Relaxed surfaces of ZnGeGaAs3 (P2221)

Miller indices refer to the conventional cell with roughly a = 16.9 Å, b = 5.7 Å, c = 5.7 Å. A slab's termination, or an adsorbate's site, needn't be the most stable one. Unless it was free, the lattice is the bulk crystal's, which may come from another functional.

A (011) slab (36 As, 12 Ga, 12 Ge and 12 Zn atoms), relaxed in r2SCAN with the first 24 atoms held:
72
Lattice="8.0197 0 0 0 16.8562 0 0 0 24.0229" pbc="T T F"
As 2.005 0 11.023
As 6.043 0 10.995
Ge 0.014 1.416 11.009
Zn 4.024 1.376 11.009
As 2.048 5.596 11.025
As 6 5.596 10.993
Ga 0.014 6.976 11.009
Ga 4.024 7.05 11.009
As 2.003 11.26 10.98
As 6.045 11.26 11.038
Ge 4.024 12.64 11.009
Zn 0.014 12.681 11.009
As 0.003 2.796 13.03
As 4.042 2.796 12.998
Zn 2.022 4.175 13.014
Ge 6.032 4.216 13.014
As 0.047 8.428 12.985
As 3.998 8.428 13.043
Ga 6.032 9.806 13.014
Ga 2.022 9.88 13.014
As 0.002 14.06 13.029
As 4.043 14.06 12.999
Ge 2.022 15.44 13.014
Zn 6.032 15.48 13.014
As 2.058 16.7 6.633
As 6.05 5.466 6.659
As 1.985 11.137 6.831
As 6.075 11.073 6.762
As 1.994 5.402 6.87
As 5.95 16.695 6.915
Zn 0.078 0.968 7.428
Ga 4.084 6.583 7.427
Ga 7.97 6.649 7.443
Zn 4.07 12.269 7.435
Ge 3.89 1.012 7.469
Ge 8.004 12.263 7.459
Zn 6.052 4.306 8.865
Ga 2.021 9.854 8.941
Zn 2.071 15.596 8.886
As 4.049 2.836 9.022
As 8.01 2.807 8.991
Ge 2.007 4.188 8.997
As 4.04 8.45 8.968
Ga 6.027 9.9 8.952
As 0.082 14.115 8.971
As 4.008 14.077 9.032
Ge 6.04 15.435 8.996
As 8.017 8.457 9.055
As 2.026 0.01 14.994
As 6.08 0.037 15.05
Ge 4.043 1.392 15.022
As 2.008 5.635 14.996
As 6.049 5.601 15.034
As 6.014 11.299 14.967
Ge 0.042 12.636 15.033
Zn 0.067 1.498 15.138
Ga 4.049 7.025 15.085
Ga 0.004 7.066 15.076
As 2.086 11.298 15.055
Zn 4.055 12.795 15.14
Ge 1.93 3.819 16.565
Zn 6.058 3.764 16.605
Ga 1.995 9.418 16.577
Ga 6.079 9.481 16.562
Ge 5.914 15.048 16.576
Zn 2.1 15.063 16.599
As 3.95 2.602 17.14
As 7.992 13.898 17.117
As 4.057 8.298 17.203
As 0.063 2.667 17.349
As 0.004 8.238 17.266
As 4.061 13.906 17.397

A (301) slab (36 As, 12 Ga, 12 Ge and 12 Zn atoms), relaxed in r2SCAN with the first 24 atoms held:
72
Lattice="5.6658 0 0 0 23.9595 0 0 0 23.9947" pbc="T T F"
Ga 2.833 1.09 11.021
As 1.426 3.099 10.963
Ge 2.833 5.101 11.003
As 1.438 7.109 10.992
Zn 2.833 9.115 10.981
As 1.397 11.092 11.001
Zn 2.833 13.069 11.022
As 1.438 15.075 11.011
Ge 2.833 17.083 11
As 1.426 19.085 11.04
Ga 2.833 21.094 10.982
As 1.375 23.072 11.001
As 4.291 1.129 12.998
Ga 0 3.159 12.964
As 4.24 5.161 13.004
Zn 0 7.147 12.97
As 4.228 9.125 12.988
Ge 0 11.104 13.006
As 4.269 13.109 12.998
Ge 0 15.114 12.99
As 4.228 17.093 13.008
Zn 0 19.071 13.026
As 4.24 21.057 12.992
Ga 0 23.059 13.032
As 1.309 3.019 6.681
As 1.119 7.066 6.77
As 1.355 15.035 6.766
As 1.218 19.06 6.785
As 1.291 23.079 6.811
As 1.26 11.129 6.906
Zn 2.383 5.098 7.387
Zn 2.418 8.99 7.414
Ge 2.444 1.156 7.453
Ge 2.488 13.088 7.524
Ga 2.44 17.083 7.45
Ga 2.44 21.043 7.483
Zn 0.096 3.159 8.885
Ge 0.064 7.068 8.921
Zn 0.08 15.06 8.94
Ga 5.655 23.104 8.944
As 4.273 1.166 9.016
As 4.244 5.099 8.963
As 4.255 9.045 8.994
Ge 5.645 11.023 8.995
As 4.283 17.033 9.014
Ga 0.043 19.043 8.968
As 4.306 21.057 9.02
As 4.305 13.084 9.051
As 1.454 7.129 14.942
As 1.421 3.128 14.983
Ge 2.849 9.138 15.044
As 1.438 11.149 15.017
As 1.429 15.081 14.984
As 1.507 19.09 14.958
Ge 2.828 21.162 15.002
As 1.428 23.14 15.046
Ga 2.925 1.165 15.085
Ga 2.869 5.119 15.075
Zn 2.938 13.093 15.073
Zn 2.851 17.06 15.059
Ga 5.281 7.18 16.516
Ge 5.257 15.057 16.537
Ge 5.337 19.102 16.454
Ga 5.267 3.109 16.581
Zn 5.211 11.171 16.564
Zn 5.255 23.133 16.614
As 4.064 21.021 17.125
As 4.136 5.157 17.192
As 4.007 9.152 17.175
As 4.209 17.129 17.202
As 4.053 1.147 17.252
As 4.079 13.22 17.314

A (100) slab (24 As, 8 Ga, 8 Ge and 8 Zn atoms), relaxed in r2SCAN:
48
Lattice="5.6757 0 0 0 11.3316 0 0 0 30.7962" pbc="T T F"
As 1.88 0.817 6.868
As 3.796 10.514 6.868
Ge 0 5.666 8.218
Ge 0 0 8.317
Zn 2.477 2.4 8.553
Zn 3.198 8.932 8.553
As 1.37 4.243 9.699
As 4.306 7.089 9.699
As 4.356 1.489 9.778
As 1.319 9.843 9.778
Zn 2.838 0 11.064
Zn 2.838 5.666 11.087
Ge 0.019 2.875 11.238
Ge 5.657 8.457 11.238
As 1.478 1.419 12.557
As 4.227 4.285 12.568
As 1.449 7.047 12.568
As 4.197 9.912 12.557
Ga 0 0 13.928
Ga 2.848 2.838 14.008
Ga 0 5.666 13.988
Ga 2.827 8.493 14.008
As 4.271 1.389 15.385
As 1.433 4.276 15.411
As 4.243 7.055 15.411
As 1.405 9.942 15.385
Ga 2.838 0 16.808
Ga 0.01 2.827 16.789
Ga 5.665 8.504 16.789
Ga 2.838 5.666 16.869
As 1.389 1.381 18.228
As 4.316 4.246 18.24
As 1.36 7.085 18.24
As 4.287 9.951 18.228
Ge 2.857 2.791 19.558
Ge 2.819 8.541 19.558
Zn 0 0 19.709
Zn 0 5.666 19.732
As 1.519 4.177 21.019
As 4.157 7.154 21.019
As 4.208 1.423 21.097
As 1.468 9.908 21.097
Zn 5.315 3.266 22.243
Zn 0.36 8.065 22.243
Ge 2.838 5.666 22.479
Ge 2.838 0 22.578
As 4.718 4.848 23.929
As 0.958 6.483 23.929

A (111) slab (36 As, 12 Ga, 12 Ge and 12 Zn atoms), relaxed in r2SCAN with the first 24 atoms held:
72
Lattice="8.0197 0 0 -4.0169 17.3266 0 0 0 24.6993" pbc="T T F"
As 2.048 3.585 10.902
As 6 3.592 10.871
As 0.027 12.29 10.88
As 4.004 12.283 10.909
Ga 0.014 4.931 11.206
Ga 4.024 5.003 11.223
Ge -1.994 13.629 11.214
Zn 2.015 13.668 11.223
As 0.003 0.396 12.204
As 4.042 0.404 12.173
As -1.975 9.092 12.225
As 2.003 9.105 12.169
Zn 2.022 1.741 12.508
Ge 6.032 1.781 12.517
Ge 4.024 10.441 12.517
Zn 0.014 10.481 12.526
As 0.047 5.886 13.464
As 3.998 5.873 13.521
As -1.977 14.546 13.479
As 2.005 14.539 13.506
Ga 6.032 7.22 13.811
Ga 2.022 7.292 13.828
Ge 0.014 15.92 13.82
Zn 4.024 15.882 13.811
As 6.107 4.522 6.645
As 4.005 13.1 6.683
As 2.048 4.389 6.83
As 0.081 13.074 6.919
Ga 4.128 5.391 7.67
Ga 0.009 5.462 7.686
Zn -2.037 14.05 7.684
Ge 2.152 14.04 7.704
As 0.143 1.232 8.057
As -2.012 10 8.103
As 1.998 9.952 8.148
Zn 6.251 2.785 8.411
Zn 3.977 11.385 8.549
As 4.16 1.53 8.602
Ge 2.043 2.689 8.599
Ge 0.007 11.279 8.601
As 4.054 6.853 9.6
As -2.007 15.497 9.625
As 2.047 15.524 9.601
As -0.005 6.853 9.671
Ga 2.03 8.249 9.843
Ga 6.022 8.321 9.849
Zn 0.007 16.846 9.867
Ge 4.035 16.937 9.869
As 2.018 2.589 14.798
As 6.063 2.7 14.789
As 4.047 11.419 14.763
As -0.037 11.293 14.854
Ge 1.958 12.674 15.109
Ga 3.985 4.015 15.158
Ga 0.083 4.063 15.157
Zn -1.951 12.795 15.23
Zn 6.056 0.595 15.967
Zn 3.998 9.353 15.991
As 1.943 8.17 16.146
As 6.102 8.221 16.101
As -3.864 16.831 16.122
As -0.059 16.791 16.115
Ge 2.087 0.98 16.712
Ge 0.032 9.657 16.741
Ga 6.057 6.041 17.149
Ge 4.162 14.662 17.149
Ga 2.006 5.979 17.169
Zn -0.018 14.614 17.177
As 2.108 13.385 17.436
As 4.053 4.728 17.526
As -0.001 4.681 17.562
As -2.014 13.342 17.686

A (011) slab (72 As, 24 Ga, 24 Ge and 24 Zn atoms), relaxed in r2SCAN:
144
Lattice="8.0197 0 0 0 33.7124 0 0 0 26.028" pbc="T T F"
As 4.015 13.856 6.546
As 7.86 2.86 6.631
As 0.086 8.205 6.799
As 4.044 8.255 6.875
As 0.105 13.805 6.87
As 3.961 2.664 7.013
Zn 6.003 15.002 7.331
Ge 2.163 15.004 7.395
Zn 1.876 3.844 7.539
Ge 5.986 3.892 7.526
Ga 6.109 9.387 7.494
Ga 2.026 9.455 7.513
Zn 7.32 1.241 8.367
Ge 4.077 18.555 8.454
As 5.99 22.483 8.52
Zn 4.028 12.763 8.788
As 2.202 16.904 8.842
As 5.974 16.91 8.815
As 1.921 22.403 8.761
As 5.938 28.117 8.774
As 1.881 28.198 8.856
As 5.414 33.546 8.898
Ga 0.084 7.1 9.015
Ga 4.041 7.053 9.024
As 6.005 11.283 8.989
Ge 0.036 12.615 8.987
As 6.088 5.675 9.133
As 2.084 11.278 9.097
Ge 3.761 1.626 9.231
As 2.04 5.624 9.158
Zn 0.084 17.906 9.228
Ga 4.017 23.553 9.332
Ga 7.896 23.626 9.381
Zn 3.957 29.324 9.508
Ge 7.877 29.274 9.504
As 1.386 0.852 9.669
As 4.01 19.677 10.747
Zn 5.934 21.186 10.658
Ge 6.057 15.483 10.802
As 7.991 19.762 10.804
Ge 2.03 21.094 10.828
As 0.056 14.091 10.949
As 4.045 14.094 10.886
Zn 2.044 15.517 10.91
As 3.932 25.374 10.933
Ga 1.936 26.813 10.898
Ga 5.912 26.845 10.91
As 4.097 8.458 11.05
As 7.928 25.426 11.014
As 7.915 31.136 10.995
As 0.329 2.678 11.083
Zn 6.158 4.205 11.076
As 0.038 8.491 11.067
Ga 2.087 9.877 11.123
Ga 6.061 9.932 11.072
As 3.851 31.131 11.115
Ge 5.877 32.502 11.066
Ge 2.191 4.328 11.238
Zn 1.851 32.599 11.17
As 4.139 2.89 11.254
As 6.002 16.914 12.756
Zn 4.008 18.348 12.755
Ge 7.963 18.326 12.789
As 5.943 22.53 12.774
Ge 4.145 12.775 12.948
As 1.995 16.971 12.892
As 1.913 22.442 12.915
Zn 0.087 12.778 13.013
Ga 3.914 23.924 12.963
Ga 7.962 23.929 12.964
As 1.923 28.196 12.953
As 5.937 28.237 12.968
Zn 7.961 29.634 13.015
As 6.053 0.115 13.136
As 6.135 5.586 13.113
Ga 0.086 7.073 13.064
Ga 4.133 7.068 13.065
As 6.125 11.34 13.075
As 2.11 11.381 13.06
Ge 3.902 29.631 13.08
Ge 0.085 1.47 13.239
As 2.046 0.057 13.272
Zn 4.04 1.491 13.273
As 2.105 5.674 13.254
As 3.909 19.747 14.774
Ge 5.857 21.184 14.79
As 4.197 14.274 14.913
Zn 6.197 15.743 14.858
As 7.719 19.534 14.945
Ga 5.96 26.733 14.905
As 0.119 8.57 15.014
As 0.133 14.28 15.033
Ge 2.171 15.646 14.962
Zn 1.889 21.062 14.952
As 3.951 25.315 14.978
As 8.009 25.347 14.961
Ga 1.987 26.788 14.956
As 4.116 8.518 15.095
Ga 2.136 9.989 15.118
Ga 6.112 9.957 15.13
As 7.991 30.947 15.079
As 4.002 30.95 15.142
Zn 6.004 32.373 15.118
As 0.056 2.905 15.224
Ge 6.018 4.238 15.2
Ge 1.991 32.339 15.226
As 4.038 2.82 15.281
Zn 2.114 4.33 15.37
As 6.662 17.708 16.359
Ge 0.171 12.418 16.524
Zn 4.091 12.468 16.52
Ga 0.152 6.77 16.647
Ga 4.031 6.697 16.696
Zn 7.964 1.05 16.8
Ge 4.287 18.482 16.797
As 1.96 22.531 16.895
As 6.008 22.48 16.87
As 5.964 28.134 16.931
Ga 4.006 23.909 17.004
Ga 7.964 23.956 17.014
As 2.043 28.139 17.039
Ge 8.012 29.471 17.041
As 2.634 16.69 17.13
As 5.846 0.048 17.186
As 2.074 0.054 17.213
As 6.167 11.341 17.172
Zn 4.019 29.62 17.24
As 6.127 5.546 17.267
As 2.11 11.26 17.254
As 2.058 5.627 17.508
Ge 3.97 1.699 17.574
Zn 0.728 18.098 17.661
Ge 2.062 20.748 18.502
Zn 6.172 20.7 18.489
Ga 1.939 26.244 18.534
Ga 6.022 26.311 18.515
Ge 5.885 31.86 18.633
Zn 2.045 31.858 18.697
As 4.086 19.521 19.015
As 4.003 25.111 19.153
As 7.962 25.061 19.229
As 7.943 30.661 19.158
As 0.187 19.716 19.397
As 4.033 30.713 19.482

A (101) slab (48 As, 16 Ga, 16 Ge and 16 Zn atoms), relaxed in r2SCAN:
96
Lattice="11.3316 0 0 0 17.7861 0 0 0 24.7231" pbc="T T F"
As 1.973 0.686 7.054
As 2.008 9.626 7.081
As 9.664 7.749 7.648
As 3.925 8.116 7.646
Zn 11.285 14.992 7.729
As 9.72 16.698 7.706
As 3.862 16.928 7.692
Zn 11.253 6.104 7.84
Zn 2.663 2.668 8.258
Ga 2.631 11.565 8.325
Ge 5.89 0.691 8.385
Ga 7.651 11.489 8.458
As 6.944 13.88 8.509
As 6.882 5.093 8.612
Zn 8.402 3.299 8.659
Ge 0.219 0.283 8.751
As 1.637 4.863 8.808
Ga 0.086 9.185 8.776
Ga 5.788 9.595 8.756
As 1.571 13.727 8.812
Ge 8.509 6.719 9.58
Ge 2.967 6.884 9.648
As 9.942 11.082 9.552
Ge 8.437 15.573 9.552
As 4.466 2.226 9.743
As 10.179 2.152 9.693
Ge 2.914 15.743 9.658
As 4.372 11.222 9.914
As 7.026 17.401 10.379
Ga 5.728 13.16 10.525
Ge 0.103 4.063 10.628
Ge 5.683 4.142 10.56
As 7.078 8.472 10.556
Ga 11.266 12.907 10.566
As 1.401 8.422 10.71
As 1.425 17.331 10.72
Zn 8.481 1.295 11.376
Zn 2.894 1.408 11.434
As 9.89 5.789 11.417
As 9.874 14.751 11.382
As 4.221 5.871 11.487
Ga 8.541 10.24 11.458
As 4.275 14.864 11.487
Ga 2.798 10.273 11.566
As 7.16 3.186 12.296
Zn 5.611 7.671 12.314
As 7.035 12.06 12.323
Zn 5.698 16.686 12.265
As 1.494 3.153 12.427
As 1.369 12.066 12.4
Zn 11.276 16.454 12.409
Zn 0.032 7.439 12.458
As 9.887 0.468 13.236
As 9.941 9.261 13.236
Ga 8.464 13.852 13.157
As 4.225 0.55 13.306
Zn 8.56 4.931 13.289
Zn 2.815 5.044 13.347
As 4.208 9.374 13.341
Ga 2.875 13.886 13.265
As 7.091 6.795 14.003
As 7.067 15.704 14.013
Ge 5.769 2.276 14.095
Ge 0.018 2.197 14.163
Ga 0.062 10.966 14.198
Ga 5.6 11.218 14.157
As 1.412 15.654 14.167
As 1.36 6.725 14.344
As 10.038 12.903 14.809
As 10.131 4.113 14.98
As 4.513 4.187 15.031
Ge 8.58 8.383 15.065
Ge 8.633 17.242 15.075
Ge 2.843 17.406 15.143
Ge 2.771 8.552 15.171
As 4.276 13.043 15.171
As 7.303 1.476 15.915
As 7.237 10.398 15.911
Ga 5.751 14.94 15.947
Ge 5.885 6.056 15.972
Ga 0.122 14.53 15.968
As 1.217 1.246 16.111
Zn 2.736 3.04 16.064
As 1.278 10.245 16.215
Ge 0.225 5.648 16.338
Ga 1.985 12.636 16.265
Ga 8.297 12.56 16.398
Zn 8.329 3.671 16.465
Zn 5.587 0.235 16.883
As 9.528 7.197 17.031
As 4.054 7.428 17.017
Zn 5.619 9.134 16.994
As 9.591 16.009 17.077
As 3.998 16.376 17.075
As 7.674 14.499 17.642
As 7.638 5.653 17.669

A (201) slab (72 As, 24 Ga, 24 Ge and 24 Zn atoms), relaxed in r2SCAN:
144
Lattice="11.3316 0 0 0 20.3221 0 0 0 28.0632" pbc="T T F"
As 4.912 11.968 7.138
As 2.104 1.64 7.281
As 3.974 16.324 7.451
As 9.728 16.611 7.464
As 6.826 6.361 7.58
As 1.316 6.115 7.691
Ge 8.517 8.234 7.739
Ga 5.278 14.295 7.817
Zn 2.575 3.997 7.971
Zn 8.452 4.751 8.05
Ga 0.041 15.18 8.144
As 1.412 10.045 8.25
As 6.731 10.543 8.29
Zn 5.078 18.311 8.331
As 9.787 0.172 8.367
As 4.013 0.387 8.517
Zn 11.005 18.425 8.547
Ge 5.966 2.111 8.628
Ge 2.548 8.006 8.571
Ga 3.077 11.757 8.839
Ge 0.267 1.711 8.963
As 10.15 3.771 9.339
Ga 8.102 12.149 9.327
As 1.604 13.937 9.353
As 7.112 14.319 9.376
As 4.435 3.896 9.463
Ge 5.716 5.907 9.724
Ge 11.301 5.896 9.736
Ga 2.961 16.061 9.665
Ga 8.569 16.274 9.66
As 7.025 18.194 9.941
As 9.788 7.824 9.964
As 4.334 7.883 10.14
As 1.496 18.045 10.092
Zn 0.032 9.658 10.32
Ge 8.509 20.119 10.44
Zn 5.72 9.929 10.469
Ge 2.83 20.068 10.589
As 9.962 11.691 10.801
As 7.035 1.663 10.856
As 4.237 11.789 10.98
As 1.413 1.632 11.093
Zn 8.52 3.54 11.233
Zn 2.86 3.606 11.307
Ga 0.011 13.704 11.272
Ga 5.677 13.768 11.342
As 9.979 15.745 11.631
As 1.406 5.546 11.705
As 7.161 5.547 11.675
As 4.297 15.745 11.704
Ga 5.708 17.727 11.996
Zn 2.843 7.495 12.1
Zn 8.589 7.486 12.058
Ga 0.041 17.72 12.072
As 7.144 9.438 12.401
As 1.407 9.455 12.396
As 9.88 19.641 12.447
As 4.283 19.658 12.5
Zn 5.682 1.307 12.826
Ge 8.549 11.386 12.822
Ge 2.786 11.414 12.875
Zn 11.261 1.261 12.956
As 9.882 3.24 13.25
As 7.145 13.363 13.248
As 4.263 3.246 13.265
As 1.401 13.395 13.279
Ge 5.732 5.172 13.642
Ga 2.828 15.369 13.643
Ga 8.538 15.35 13.597
Ge 0.026 5.156 13.693
As 4.309 7.126 14.016
As 9.974 7.14 14.047
As 7.066 17.277 13.99
As 1.4 17.312 14.073
Ge 0.066 9.094 14.421
Ge 5.691 9.11 14.37
Ga 8.493 19.219 14.42
Ga 2.872 19.238 14.467
As 1.479 0.903 14.815
As 7.066 0.871 14.784
As 4.216 11.027 14.814
As 9.929 11.021 14.798
Zn 5.595 13.005 15.107
Ge 2.883 2.881 15.241
Ge 8.452 2.853 15.189
Zn 0.016 12.959 15.237
As 4.214 14.948 15.616
As 9.949 14.93 15.563
As 1.478 4.829 15.662
As 7.073 4.811 15.667
Zn 2.923 6.78 16.005
Zn 8.509 6.771 15.964
Ga 5.707 16.869 15.992
Ga 0.043 16.861 16.067
As 1.496 8.719 16.388
As 7.072 8.721 16.358
As 4.313 18.843 16.432
As 9.962 18.844 16.36
Ga 0.012 0.499 16.722
Ga 5.676 0.562 16.791
Zn 2.855 10.727 16.83
Zn 8.526 10.66 16.757
As 7.079 12.634 16.97
As 9.903 2.477 17.083
As 1.369 12.604 17.207
As 4.297 2.576 17.262
Ge 8.496 14.521 17.474
Zn 0.054 4.337 17.594
Ge 2.843 14.47 17.623
Zn 5.698 4.609 17.743
As 10 6.384 17.923
As 7.161 16.544 17.971
As 4.122 6.442 18.099
As 1.359 16.394 18.123
Ge 0.05 8.36 18.339
Ge 5.635 8.371 18.328
Ga 2.903 18.315 18.404
Ga 8.627 18.528 18.398
As 10.101 10.371 18.6
As 7.27 0.329 18.711
Ga 2.436 2.117 18.737
As 4.484 10.495 18.725
As 1.446 20.27 18.688
Ge 5.933 12.555 19.1
Ga 8.742 2.51 19.224
Ge 0.301 12.156 19.435
Ge 8.214 6.261 19.492
As 9.679 13.88 19.546
Zn 5.339 16.164 19.516
As 4.121 14.094 19.697
Zn 10.744 16.278 19.733
As 1.065 3.723 19.774
As 7.077 4.221 19.813
Ga 5.707 19.409 19.92
Zn 2.786 9.516 20.014
Zn 8.241 10.269 20.092
Ga 10.943 20.293 20.246
Ge 2.851 6.032 20.324
As 6.982 8.151 20.372
As 1.16 7.905 20.483
As 4.062 17.978 20.6
As 9.64 18.265 20.613
As 7.77 12.626 20.782
As 10.577 2.298 20.925
